Relaxed structures from a DFT study of P substituting for Rh at the Σ5 (310)[001] symmetric tilt grain boundary in CsCl-type RhAl

They can include metastable forms and reference structures, such as a clean host or a free molecule. Learned potentials proposed many of the starting structures, and made any amorphous part.

A periodic cell (Al78PRh77), relaxed in r2SCAN with the first 24 atoms held:
156
Lattice="8.9356 0 0 0 9.419 0 0 0 25.4271" pbc="T T T"
Rh 0 4.357 0
Rh 2.979 4.357 0
Rh 5.957 4.357 0
Al 1.489 8.92 0
Al 4.468 8.92 0
Al 7.446 8.92 0
Rh 0 1.324 1.293
Rh 2.979 1.324 1.293
Rh 5.957 1.324 1.293
Al 1.489 6.071 1.302
Al 4.468 6.071 1.302
Al 7.446 6.071 1.302
Al 1.489 3.238 1.938
Al 4.468 3.238 1.938
Al 7.446 3.238 1.938
Al 1.489 3.238 23.49
Al 4.468 3.238 23.49
Al 7.446 3.238 23.49
Rh 0 1.324 24.134
Rh 2.979 1.324 24.134
Rh 5.957 1.324 24.134
Al 1.489 6.071 24.125
Al 4.468 6.071 24.125
Al 7.446 6.071 24.125
Rh 2.976 7.962 2.069
Rh 5.955 7.962 2.071
Rh 8.933 7.963 2.072
Al 1.485 0.447 3.048
Al 4.465 0.447 3.048
Al 7.442 0.447 3.049
Rh 8.932 5.101 3.044
Rh 2.976 5.105 3.051
Rh 5.953 5.106 3.054
Rh 2.972 2.351 4.012
Rh 5.951 2.35 4.011
Rh 8.929 2.35 4.012
Al 1.483 7.06 3.954
Al 4.462 7.061 3.957
Al 7.439 7.059 3.957
Al 1.481 4.201 4.932
Al 4.46 4.202 4.936
Al 7.438 4.201 4.933
Rh 2.969 8.938 4.938
Rh 5.949 8.937 4.943
Rh 8.927 8.938 4.947
Rh 2.967 6.115 5.845
Rh 5.945 6.119 5.848
Rh 8.927 6.11 5.832
Al 1.476 1.417 5.861
Al 4.456 1.414 5.865
Al 7.438 1.415 5.866
Rh 2.966 3.299 6.832
Rh 5.943 3.297 6.828
Rh 8.926 3.297 6.835
Al 1.482 8.006 6.811
Al 4.443 8.009 6.81
Al 7.439 8.006 6.815
Rh 2.95 0.48 7.746
Rh 5.946 0.48 7.745
Al 1.482 5.209 7.734
Al 4.446 5.212 7.738
Al 7.436 5.204 7.713
Rh 8.926 0.477 7.761
Al 1.478 2.349 8.73
Al 4.444 2.341 8.725
Al 7.435 2.355 8.724
Rh 0.002 7.09 8.677
Rh 2.951 7.071 8.678
Rh 5.929 7.086 8.659
Rh 0.002 4.33 9.619
Rh 2.965 4.293 9.626
Rh 5.929 4.289 9.606
Al 4.41 8.997 9.603
Al 1.416 8.948 9.736
Al 7.484 8.98 9.679
Al 7.421 6.126 10.439
Rh 2.95 1.449 10.643
Rh 5.941 1.445 10.63
Rh 8.913 1.46 10.625
Al 4.422 6.147 10.716
Al 1.476 6.202 10.742
Al 1.474 3.365 11.404
Al 4.455 3.351 11.408
Al 7.426 3.369 11.392
Rh 2.974 8.078 11.404
Rh 5.938 8.077 11.35
P 7.538 7.049 12.587
Al 1.475 0.522 12.688
Al 4.495 0.491 12.718
Al 7.474 0.62 12.696
Rh 2.966 5.087 12.711
Rh 8.907 5.106 12.747
Rh 5.958 5.085 12.766
Rh 0.032 8.106 13.931
Al 1.525 3.344 14.022
Al 4.477 3.349 14.028
Al 7.447 3.337 14.034
Rh 3.002 8.097 14.006
Rh 6.03 8.076 14.027
Al 1.536 6.168 14.7
Al 4.459 6.17 14.704
Rh 0.03 1.443 14.801
Rh 5.969 1.447 14.813
Rh 3.002 1.456 14.804
Al 7.46 6.119 14.901
Rh 0.024 4.288 15.796
Rh 2.994 4.298 15.805
Rh 5.962 4.293 15.815
Al 1.538 8.986 15.805
Al 4.47 8.98 15.802
Al 7.494 8.994 15.801
Al 1.511 2.346 16.706
Al 4.478 2.346 16.71
Al 7.464 2.346 16.706
Rh 0.036 7.068 16.741
Rh 2.997 7.063 16.757
Rh 5.971 7.078 16.754
Rh 0.021 0.473 17.689
Rh 2.997 0.477 17.696
Rh 5.974 0.476 17.689
Al 1.507 5.2 17.688
Al 4.48 5.205 17.691
Al 7.464 5.198 17.697
Rh 0.015 3.295 18.593
Rh 2.991 3.295 18.599
Rh 5.971 3.293 18.597
Al 1.509 7.998 18.62
Al 4.477 8 18.62
Al 7.464 7.998 18.611
Al 1.501 1.414 19.575
Al 4.481 1.415 19.576
Al 7.458 1.414 19.572
Rh 0.012 6.111 19.579
Rh 2.989 6.109 19.583
Rh 5.969 6.113 19.575
Al 1.497 4.2 20.494
Al 4.478 4.2 20.493
Al 7.455 4.201 20.493
Rh 0.009 8.933 20.487
Rh 2.989 8.934 20.492
Rh 5.968 8.933 20.486
Rh 0.007 2.349 21.417
Rh 5.965 2.35 21.418
Rh 2.986 2.35 21.419
Al 1.496 7.057 21.471
Al 4.475 7.057 21.47
Al 7.454 7.057 21.468
Al 1.493 0.444 22.382
Al 4.473 0.445 22.381
Al 7.45 0.444 22.381
Rh 0.003 5.102 22.377
Rh 2.982 5.103 22.377
Rh 5.961 5.104 22.374
Rh 0.002 7.96 23.357
Rh 2.981 7.96 23.358
Rh 5.959 7.96 23.356

A periodic cell (Al78PRh77), relaxed in r2SCAN with the first 24 atoms held:
156
Lattice="8.9356 0 0 0 9.419 0 0 0 25.4271" pbc="T T T"
Rh 0 4.357 0
Rh 2.979 4.357 0
Rh 5.957 4.357 0
Al 1.489 8.92 0
Al 4.468 8.92 0
Al 7.446 8.92 0
Rh 0 1.324 1.293
Rh 2.979 1.324 1.293
Rh 5.957 1.324 1.293
Al 1.489 6.071 1.302
Al 4.468 6.071 1.302
Al 7.446 6.071 1.302
Al 1.489 3.238 1.938
Al 4.468 3.238 1.938
Al 7.446 3.238 1.938
Al 1.489 3.238 23.49
Al 4.468 3.238 23.49
Al 7.446 3.238 23.49
Rh 0 1.324 24.134
Rh 2.979 1.324 24.134
Rh 5.957 1.324 24.134
Al 1.489 6.071 24.125
Al 4.468 6.071 24.125
Al 7.446 6.071 24.125
Rh 0.001 7.96 2.064
Rh 2.978 7.96 2.066
Rh 5.958 7.96 2.063
Al 1.489 0.444 3.04
Al 4.466 0.444 3.04
Al 7.447 0.444 3.039
Rh 0 5.106 3.047
Rh 2.978 5.104 3.046
Rh 5.957 5.103 3.044
Al 4.468 7.058 3.949
Al 7.446 7.059 3.948
Rh 0 2.349 3.996
Rh 2.979 2.35 4
Rh 5.956 2.351 4.001
Al 1.489 7.058 3.951
Al 1.488 4.199 4.923
Al 4.466 4.201 4.926
Al 7.447 4.199 4.923
Rh 0 8.934 4.93
Rh 2.978 8.934 4.93
Rh 5.957 8.935 4.924
Al 1.489 1.416 5.843
Al 4.467 1.417 5.841
Al 7.447 1.417 5.839
Rh 2.979 6.112 5.836
Rh 5.957 6.108 5.829
Rh 8.933 6.114 5.835
Rh 2.98 3.293 6.815
Rh 5.956 3.297 6.819
Rh 8.933 3.287 6.801
Al 1.488 8.002 6.801
Al 4.477 8 6.793
Al 7.438 8.002 6.792
Rh 2.982 0.48 7.721
Rh 5.958 0.482 7.714
Rh 8.932 0.485 7.727
Al 1.483 5.193 7.703
Al 4.473 5.204 7.724
Al 7.442 5.199 7.722
Rh 2.99 7.076 8.647
Rh 8.919 7.083 8.643
Al 4.474 2.347 8.712
Al 7.443 2.349 8.718
Al 1.482 2.353 8.715
Rh 5.96 7.062 8.651
Rh 2.992 4.292 9.593
Rh 5.95 4.298 9.612
Rh 8.919 4.281 9.576
Al 1.49 9.019 9.595
Al 4.5 8.978 9.603
Al 7.421 9 9.607
Al 1.472 6.103 10.445
Rh 2.989 1.44 10.609
Rh 5.947 1.446 10.613
Rh 8.926 1.488 10.665
Al 7.445 6.14 10.74
Al 4.502 6.156 10.708
Al 4.461 3.346 11.404
Al 1.508 3.375 11.387
Al 7.418 3.376 11.408
Rh 0.028 8.087 11.351
Rh 2.97 8.063 11.371
Rh 5.971 8.074 11.396
Al 4.46 0.469 12.714
Al 7.466 0.465 12.714
Al 1.501 0.626 12.714
Rh 5.92 5.04 12.719
Rh 2.868 5.126 12.719
P 1.419 6.932 12.715
Al 4.464 3.345 14.028
Al 1.509 3.375 14.044
Al 7.423 3.378 14.024
Rh 5.976 8.075 14.032
Rh 0.031 8.089 14.078
Rh 2.972 8.063 14.054
Al 7.448 6.141 14.691
Al 4.505 6.159 14.722
Rh 2.992 1.44 14.82
Rh 5.951 1.446 14.817
Rh 8.929 1.488 14.765
Al 1.474 6.104 14.985
Rh 2.994 4.291 15.836
Rh 5.952 4.298 15.818
Al 1.494 9.018 15.834
Al 4.503 8.977 15.824
Al 7.423 9 15.822
Rh 8.921 4.282 15.855
Al 4.476 2.347 16.718
Al 7.445 2.349 16.712
Al 1.484 2.353 16.715
Rh 2.993 7.076 16.781
Rh 5.963 7.063 16.778
Rh 8.922 7.084 16.787
Rh 2.984 0.481 17.707
Rh 5.96 0.482 17.714
Rh 8.933 0.485 17.701
Al 1.485 5.193 17.726
Al 4.474 5.204 17.705
Al 7.444 5.199 17.707
Rh 2.982 3.293 18.613
Rh 5.958 3.297 18.61
Rh 8.935 3.287 18.628
Al 1.49 8.002 18.627
Al 4.478 8 18.635
Al 7.439 8.002 18.637
Al 1.49 1.416 19.585
Al 4.468 1.418 19.588
Al 7.448 1.417 19.59
Rh 2.98 6.112 19.593
Rh 5.958 6.109 19.599
Rh 8.934 6.114 19.593
Al 1.489 4.199 20.505
Al 4.467 4.2 20.502
Al 7.448 4.199 20.505
Rh 0.001 8.934 20.498
Rh 2.978 8.934 20.498
Rh 5.957 8.934 20.504
Rh 0 2.349 21.432
Rh 2.979 2.35 21.427
Rh 5.956 2.351 21.426
Al 1.489 7.058 21.476
Al 4.467 7.058 21.479
Al 7.447 7.058 21.479
Al 1.49 0.444 22.387
Al 4.466 0.444 22.388
Al 7.447 0.444 22.388
Rh 0 5.105 22.381
Rh 2.978 5.104 22.382
Rh 5.957 5.102 22.384
Rh 2.977 7.96 23.362
Rh 5.956 7.96 23.364
Rh 8.935 7.96 23.363

A periodic cell (Al78PRh77), relaxed in r2SCAN with the first 24 atoms held:
156
Lattice="8.9356 0 0 0 9.419 0 0 0 25.4271" pbc="T T T"
Rh 0 4.357 0
Rh 2.979 4.357 0
Rh 5.957 4.357 0
Al 1.489 8.92 0
Al 4.468 8.92 0
Al 7.446 8.92 0
Rh 0 1.324 1.293
Rh 2.979 1.324 1.293
Rh 5.957 1.324 1.293
Al 1.489 6.071 1.302
Al 4.468 6.071 1.302
Al 7.446 6.071 1.302
Al 1.489 3.238 1.938
Al 4.468 3.238 1.938
Al 7.446 3.238 1.938
Al 1.489 3.238 23.49
Al 4.468 3.238 23.49
Al 7.446 3.238 23.49
Rh 0 1.324 24.134
Rh 2.979 1.324 24.134
Rh 5.957 1.324 24.134
Al 1.489 6.071 24.125
Al 4.468 6.071 24.125
Al 7.446 6.071 24.125
Rh 2.979 7.969 2.072
Rh 5.955 7.968 2.075
Rh 8.935 7.967 2.058
Al 1.491 0.459 3.054
Al 4.467 0.46 3.057
Al 7.443 0.46 3.053
Rh 2.978 5.117 3.057
Rh 5.956 5.117 3.057
Rh 8.935 5.117 3.055
Rh 2.978 2.375 4.017
Rh 5.953 2.377 4.016
Rh 8.934 2.376 4.016
Al 1.491 7.076 3.962
Al 4.466 7.078 3.967
Al 7.444 7.076 3.961
Rh 8.934 8.949 4.913
Rh 2.981 8.962 4.949
Al 1.487 4.232 4.952
Al 4.464 4.232 4.955
Al 7.445 4.232 4.952
Rh 5.954 8.963 4.951
Al 1.487 1.452 5.862
Al 4.468 1.456 5.872
Al 7.439 1.454 5.855
Rh 2.98 6.146 5.857
Rh 5.955 6.146 5.856
Rh 8.932 6.147 5.854
Al 1.486 8.043 6.818
Al 4.472 8.035 6.843
Al 7.44 8.043 6.828
Rh 2.972 3.344 6.852
Rh 5.954 3.344 6.855
Rh 8.929 3.348 6.851
Rh 2.981 0.534 7.745
Rh 8.914 0.545 7.688
Rh 5.95 0.53 7.754
Al 4.486 5.244 7.773
Al 1.482 5.268 7.758
Al 7.442 5.268 7.764
Rh 2.989 7.096 8.682
Rh 5.963 7.107 8.702
Rh 8.93 7.176 8.677
Al 1.429 2.401 8.759
Al 4.453 2.409 8.75
Al 7.46 2.395 8.757
Al 1.523 8.988 9.539
Rh 2.982 4.362 9.642
Rh 8.929 4.452 9.629
Al 4.471 9.014 9.645
Al 7.445 9.085 9.636
Rh 5.981 4.347 9.681
Rh 2.938 1.484 10.633
Rh 5.891 1.503 10.637
Al 1.461 6.247 10.807
Al 4.484 6.204 10.809
Al 7.484 6.234 10.844
P 0.532 1.26 11.125
Al 7.572 3.23 11.349
Al 4.462 3.383 11.408
Al 1.498 3.487 11.376
Rh 2.989 8.126 11.4
Rh 5.984 8.152 11.414
Rh 0.043 8.295 11.387
Al 4.47 0.487 12.73
Rh 5.959 5.042 12.736
Rh 8.928 4.968 12.75
Al 7.379 0.465 12.79
Rh 2.984 5.05 12.752
Al 1.594 0.328 13.022
Al 1.495 3.259 14.001
Al 4.47 3.28 14.007
Al 7.431 3.259 13.973
Rh 3.019 7.987 14.035
Rh 5.955 8.023 14.018
Rh 8.923 7.979 14.024
Al 1.488 6.1 14.676
Al 4.495 6.092 14.683
Al 7.438 6.096 14.676
Rh 3.001 1.394 14.849
Rh 5.947 1.389 14.835
Rh 8.921 1.384 14.82
Rh 2.98 4.246 15.778
Rh 5.965 4.239 15.775
Rh 8.934 4.243 15.773
Al 1.49 8.889 15.784
Al 4.478 8.902 15.799
Al 7.448 8.9 15.78
Al 1.486 2.307 16.698
Al 4.477 2.311 16.716
Al 7.45 2.305 16.698
Rh 0.001 7.004 16.754
Rh 2.984 7.003 16.754
Rh 5.962 7.004 16.751
Rh 0.004 0.431 17.68
Rh 2.981 0.431 17.685
Rh 5.964 0.428 17.688
Al 1.489 5.159 17.666
Al 4.472 5.159 17.669
Al 7.45 5.158 17.669
Rh 0.003 3.261 18.584
Rh 2.98 3.264 18.583
Rh 5.962 3.263 18.583
Al 1.492 7.955 18.6
Al 4.47 7.954 18.602
Al 7.45 7.954 18.602
Al 1.491 1.382 19.561
Al 4.469 1.381 19.562
Al 7.45 1.381 19.562
Rh 0.002 6.075 19.577
Rh 2.98 6.075 19.578
Rh 5.959 6.075 19.577
Al 1.49 4.176 20.487
Al 4.469 4.176 20.486
Al 7.449 4.176 20.487
Rh 0.002 8.906 20.481
Rh 2.98 8.906 20.481
Rh 5.959 8.905 20.483
Rh 0.001 2.33 21.41
Rh 2.979 2.33 21.409
Rh 5.958 2.33 21.409
Al 1.49 7.037 21.462
Al 4.469 7.037 21.462
Al 7.448 7.037 21.462
Al 1.49 0.433 22.377
Al 4.469 0.433 22.377
Al 7.447 0.433 22.377
Rh 0.001 5.091 22.375
Rh 2.979 5.089 22.375
Rh 5.957 5.09 22.374
Rh 0.001 7.954 23.353
Rh 2.979 7.954 23.351
Rh 5.958 7.954 23.352

A periodic cell (Al78PRh77), relaxed in r2SCAN with the first 24 atoms held:
156
Lattice="8.9356 0 0 0 9.419 0 0 0 25.4271" pbc="T T T"
Rh 0 4.357 0
Rh 2.979 4.357 0
Rh 5.957 4.357 0
Al 1.489 8.92 0
Al 4.468 8.92 0
Al 7.446 8.92 0
Rh 0 1.324 1.293
Rh 2.979 1.324 1.293
Rh 5.957 1.324 1.293
Al 1.489 6.071 1.302
Al 4.468 6.071 1.302
Al 7.446 6.071 1.302
Al 1.489 3.238 1.938
Al 4.468 3.238 1.938
Al 7.446 3.238 1.938
Al 1.489 3.238 23.49
Al 4.468 3.238 23.49
Al 7.446 3.238 23.49
Rh 0 1.324 24.134
Rh 2.979 1.324 24.134
Rh 5.957 1.324 24.134
Al 1.489 6.071 24.125
Al 4.468 6.071 24.125
Al 7.446 6.071 24.125
Rh 0 7.964 2.075
Rh 2.975 7.966 2.067
Rh 5.957 7.966 2.07
Al 1.489 0.449 3.058
Al 7.447 0.449 3.059
Al 4.465 0.451 3.056
Rh 0.001 5.104 3.058
Rh 2.975 5.104 3.056
Rh 5.954 5.105 3.05
Al 4.452 7.077 3.942
Rh 0.001 2.355 4.034
Rh 2.972 2.352 4.027
Rh 5.958 2.351 4.019
Al 1.49 7.066 3.962
Al 7.451 7.069 3.958
Al 4.46 4.195 4.943
Al 7.444 4.203 4.934
Al 1.49 4.203 4.961
Rh 0.003 8.943 4.962
Rh 2.973 8.94 4.956
Rh 5.954 8.943 4.95
Rh 0.008 6.12 5.849
Rh 2.985 6.121 5.848
Rh 5.919 6.139 5.805
Al 1.482 1.428 5.896
Al 4.463 1.414 5.875
Al 7.454 1.419 5.885
Rh 5.952 3.29 6.839
Al 4.46 8.008 6.84
Al 7.447 8.011 6.833
Rh 2.98 3.298 6.865
Rh 8.918 3.341 6.918
Al 1.49 7.991 6.856
Al 7.321 5.279 7.577
Rh 0.012 0.459 7.78
Rh 2.983 0.479 7.767
Rh 5.959 0.474 7.761
Al 1.58 5.211 7.754
Al 4.482 5.211 7.769
Rh 8.901 6.961 8.703
Rh 2.987 7.068 8.706
Rh 5.948 7.088 8.695
Al 7.456 2.276 8.76
Al 1.507 2.353 8.781
Al 4.496 2.365 8.764
P 8.691 4.552 9.423
Rh 6.117 4.339 9.618
Rh 3.096 4.311 9.675
Al 1.505 8.95 9.672
Al 7.467 8.942 9.681
Al 4.464 9.01 9.666
Rh 0.027 1.357 10.696
Rh 2.996 1.49 10.675
Rh 5.994 1.473 10.658
Al 1.551 6.167 10.8
Al 4.5 6.175 10.787
Al 7.4 6.215 10.952
Al 1.368 3.45 11.283
Al 4.554 3.378 11.405
Al 7.578 3.356 11.406
Rh 0.031 8.022 11.438
Rh 3.004 8.112 11.438
Rh 5.942 8.132 11.434
Al 1.488 0.483 12.732
Al 4.478 0.509 12.733
Al 7.478 0.481 12.736
Rh 2.992 5.054 12.722
Rh 0.012 5.117 12.841
Rh 5.972 5.058 12.771
Al 1.488 3.331 13.97
Al 4.47 3.328 14.016
Al 7.466 3.341 14.024
Rh 0.012 8.06 14.015
Rh 2.99 8.075 14.013
Rh 5.967 8.072 14.015
Al 1.512 6.159 14.688
Al 4.473 6.157 14.667
Al 7.45 6.164 14.709
Rh 0.009 1.437 14.799
Rh 2.981 1.44 14.786
Rh 5.968 1.439 14.795
Rh 0.014 4.281 15.804
Rh 2.982 4.288 15.772
Rh 5.961 4.288 15.786
Al 1.496 8.955 15.774
Al 4.477 8.955 15.773
Al 7.456 8.956 15.775
Al 1.494 2.344 16.685
Al 4.473 2.341 16.685
Al 7.456 2.344 16.692
Rh 0.008 7.055 16.749
Rh 2.986 7.051 16.744
Rh 5.963 7.05 16.747
Rh 0.006 0.468 17.676
Rh 2.985 0.469 17.671
Rh 5.963 0.469 17.674
Al 1.496 5.198 17.671
Al 4.471 5.197 17.665
Al 7.454 5.197 17.671
Rh 0.006 3.291 18.586
Rh 2.984 3.292 18.575
Rh 5.961 3.292 18.578
Al 1.495 7.989 18.597
Al 4.473 7.989 18.596
Al 7.451 7.989 18.596
Al 1.493 1.409 19.557
Al 4.472 1.409 19.556
Al 7.45 1.409 19.558
Rh 0.004 6.104 19.575
Rh 2.983 6.103 19.574
Rh 5.96 6.103 19.574
Al 1.493 4.196 20.483
Al 4.471 4.196 20.481
Al 7.449 4.196 20.483
Rh 0.003 8.928 20.477
Rh 2.982 8.929 20.476
Rh 5.96 8.928 20.477
Rh 0.002 2.347 21.41
Rh 2.981 2.347 21.407
Rh 5.959 2.346 21.408
Al 1.492 7.053 21.462
Al 4.47 7.053 21.462
Al 7.449 7.053 21.461
Al 1.491 0.445 22.373
Al 4.469 0.445 22.373
Al 7.448 0.445 22.373
Rh 0.001 5.101 22.372
Rh 2.98 5.101 22.372
Rh 5.958 5.1 22.372
Rh 0 7.96 23.351
Rh 2.979 7.96 23.351
Rh 5.957 7.96 23.351

A slab (Al78PRh77), relaxed in r2SCAN with the first 24 atoms held:
156
Lattice="8.9356 0 0 0 9.419 0 0 0 38.47" pbc="T T F"
Al 1.491 3.22 15.878
Al 4.47 3.22 15.878
Al 7.448 3.22 15.878
Rh 0.002 1.298 16.538
Rh 2.98 1.298 16.538
Rh 5.959 1.298 16.538
Al 1.491 6.065 16.52
Al 4.47 6.065 16.52
Al 7.448 6.065 16.52
Rh 0.002 4.334 17.822
Rh 2.98 4.334 17.822
Rh 5.959 4.334 17.822
Al 1.491 8.882 17.813
Al 4.47 8.882 17.813
Al 7.448 8.882 17.813
Rh 0.002 1.294 19.109
Rh 2.98 1.294 19.109
Rh 5.959 1.294 19.109
Al 1.491 6.041 19.126
Al 4.47 6.041 19.126
Al 7.448 6.041 19.126
Al 1.491 3.213 19.758
Al 4.47 3.213 19.758
Al 7.448 3.213 19.758
Al 1.492 3.183 6.507
Al 4.47 3.183 6.507
Al 7.449 3.183 6.507
Rh 0.002 1.373 7.343
Rh 2.981 1.373 7.343
Rh 5.959 1.373 7.343
Al 1.491 8.888 8.114
Al 4.47 8.888 8.114
Al 7.448 8.888 8.114
Rh 0.003 4.236 8.2
Rh 2.981 4.236 8.2
Rh 5.96 4.236 8.2
Al 1.491 2.372 9.122
Al 4.47 2.372 9.122
Al 7.448 2.372 9.122
Rh 0.001 7.109 9.134
Rh 2.979 7.109 9.134
Rh 5.958 7.109 9.134
Al 1.491 5.226 9.983
Al 4.47 5.226 9.983
Al 7.448 5.226 9.982
Rh 0.002 0.482 10.09
Rh 2.98 0.482 10.09
Rh 5.959 0.482 10.09
Al 1.491 7.981 10.947
Al 4.469 7.98 10.947
Al 7.448 7.981 10.947
Rh 0.002 3.31 11.01
Rh 2.981 3.31 11.011
Rh 5.959 3.31 11.011
Al 1.491 1.412 11.94
Al 4.469 1.412 11.94
Al 7.448 1.412 11.94
Rh 0.002 6.095 11.978
Rh 2.98 6.095 11.978
Rh 5.959 6.095 11.978
Al 1.491 4.203 12.873
Al 4.47 4.203 12.873
Al 7.448 4.203 12.873
Rh 0.002 8.922 12.862
Rh 2.98 8.922 12.862
Rh 5.958 8.922 12.862
Rh 0.001 2.344 13.82
Rh 2.98 2.343 13.82
Rh 5.958 2.343 13.82
Al 1.491 7.047 13.834
Al 4.469 7.047 13.834
Al 7.448 7.047 13.834
Al 1.491 0.436 14.751
Al 4.469 0.436 14.751
Al 7.448 0.436 14.751
Rh 0.002 5.09 14.783
Rh 2.98 5.09 14.783
Rh 5.959 5.09 14.783
Rh 0.002 7.951 15.737
Rh 2.981 7.951 15.736
Rh 5.959 7.951 15.736
Rh 0.001 7.935 19.905
Rh 2.98 7.935 19.905
Rh 5.958 7.935 19.904
Al 1.491 0.421 20.875
Al 4.469 0.422 20.875
Al 7.448 0.421 20.874
Rh 0.002 5.081 20.888
Rh 2.98 5.08 20.887
Rh 5.959 5.08 20.887
Rh 0.001 2.323 21.835
Rh 2.98 2.323 21.837
Rh 5.958 2.323 21.838
Al 1.49 7.029 21.797
Al 4.47 7.029 21.796
Al 7.449 7.029 21.797
Al 1.491 4.176 22.77
Al 4.47 4.176 22.77
Al 7.449 4.176 22.77
Rh 0.002 8.911 22.785
Rh 2.981 8.91 22.784
Rh 5.959 8.909 22.783
Al 1.492 1.391 23.689
Al 4.47 1.391 23.691
Al 7.447 1.391 23.689
Rh 0.002 6.089 23.705
Rh 2.98 6.087 23.7
Rh 5.96 6.087 23.7
Rh 0.002 3.262 24.653
Rh 2.982 3.264 24.659
Rh 5.959 3.264 24.66
Al 1.49 7.979 24.655
Al 4.47 7.976 24.653
Al 7.45 7.978 24.655
Rh 0.001 0.463 25.599
Rh 2.982 0.458 25.598
Rh 5.958 0.457 25.598
Al 1.491 5.154 25.598
Al 4.47 5.155 25.598
Al 7.449 5.155 25.598
Rh 2.98 7.05 26.524
Rh 5.96 7.05 26.525
Rh 0.002 7.058 26.545
Al 1.5 2.334 26.565
Al 4.472 2.333 26.57
Al 7.438 2.333 26.567
Rh 0.001 4.196 27.433
Rh 2.984 4.207 27.45
Rh 5.957 4.207 27.453
Al 1.49 8.971 27.48
Al 4.47 8.961 27.494
Al 7.45 8.969 27.485
Al 1.49 6.091 28.416
Al 4.47 6.107 28.419
Al 7.448 6.095 28.418
Rh 0.001 1.449 28.486
Rh 2.998 1.449 28.504
Rh 5.946 1.447 28.511
Rh 0.009 8.043 29.347
Rh 2.962 8.013 29.284
Rh 5.976 8.013 29.288
Al 1.498 3.329 29.465
Al 4.472 3.324 29.49
Al 7.438 3.326 29.471
Rh 2.994 5.215 30.198
Rh 5.947 5.22 30.202
Rh 8.934 5.19 30.165
Al 1.507 0.476 30.266
Al 7.436 0.454 30.286
Al 4.464 0.351 30.395
Al 1.464 6.848 31.237
Al 7.48 6.875 31.233
Al 4.459 7.027 31.232
P 0.039 8.823 31.98
Rh 2.757 8.77 31.988
Rh 6.125 8.761 31.993
